Relaxed point defects in Mg3B2O6 (Pnnm)

Each is one defect in a periodic cell, named by the atoms that it adds and removes. Nearby atoms may have rearranged, and its site needn't be the most stable one. Unless it was free, the lattice is the bulk crystal's, which may come from another functional.

One O vacancy (B16Mg24O47), relaxed in r2SCAN:
87
Lattice="0 5.3899 -8.4104 0 5.3899 8.4104 8.9979 -5.3899 0" pbc="T T T"
O 7.712 1.119 -7.243
O 1.353 4.25 -7.237
Mg 4.501 2.698 -6.839
Mg 6.757 0.011 -5.78
Mg 2.243 5.396 -5.784
O 5.412 1.599 -5.373
O 3.592 3.803 -5.375
B 8.787 -1.31 -4.216
O 3.376 0.968 -4.212
O 7.871 0.974 -4.203
B 4.704 1.32 -4.206
Mg 2.249 2.696 -4.215
Mg 6.741 2.703 -4.188
B 4.289 4.078 -4.203
O 1.118 4.426 -4.209
O 5.617 4.432 -4.2
B 0.204 6.71 -4.197
O 8.078 -1.579 -3.049
O 0.904 1.603 -3.044
O 5.396 1.597 -3.031
O 3.586 3.797 -3.036
O 8.09 3.801 -3.025
O 0.906 6.976 -3.027
Mg 6.736 0.006 -2.636
Mg 2.251 5.381 -2.629
Mg 8.983 -2.665 -1.612
Mg 4.478 2.696 -1.558
Mg 8.996 2.69 -1.562
O 5.834 -1.098 -1.17
O 3.105 1.115 -1.157
O 7.651 1.099 -1.169
O 1.337 4.241 -1.172
O 5.855 4.297 -1.17
O 3.166 6.485 -1.17
B 6.998 -4 0
O 3.384 -1.74 0
O 7.865 -1.729 0
B 6.532 -1.372 0
Mg 0.066 0.014 0
Mg 4.467 0.017 0
B 2.343 1.378 0
B 6.948 1.373 0
O 5.619 1.727 0
O 3.393 3.681 0
O 7.886 3.673 0
B 2.039 3.933 0
B 6.557 4.023 0
Mg 0.004 5.377 0
Mg 4.513 5.393 0
B 2.462 6.748 0
O 1.13 7.087 0
O 5.665 7.112 0
B 2.053 9.379 0
O 5.834 -1.098 1.17
O 3.105 1.115 1.157
O 7.651 1.099 1.169
O 1.337 4.241 1.172
O 5.855 4.297 1.17
O 3.166 6.485 1.17
Mg 8.983 -2.665 1.612
Mg 4.478 2.696 1.558
Mg 8.996 2.69 1.562
Mg 6.736 0.006 2.636
Mg 2.251 5.381 2.629
O 8.078 -1.579 3.049
O 0.904 1.603 3.044
O 5.396 1.597 3.031
O 3.586 3.797 3.036
O 8.09 3.801 3.025
O 0.906 6.976 3.027
B 8.787 -1.31 4.216
O 3.376 0.968 4.212
O 7.871 0.974 4.203
B 4.704 1.32 4.206
Mg 2.249 2.696 4.215
Mg 6.741 2.703 4.188
B 4.289 4.078 4.203
O 1.118 4.426 4.209
O 5.617 4.432 4.2
B 0.204 6.71 4.197
O 5.412 1.599 5.373
O 3.592 3.803 5.375
Mg 6.757 0.011 5.78
Mg 2.243 5.396 5.784
Mg 4.501 2.698 6.839
O 7.712 1.119 7.243
O 1.353 4.25 7.237
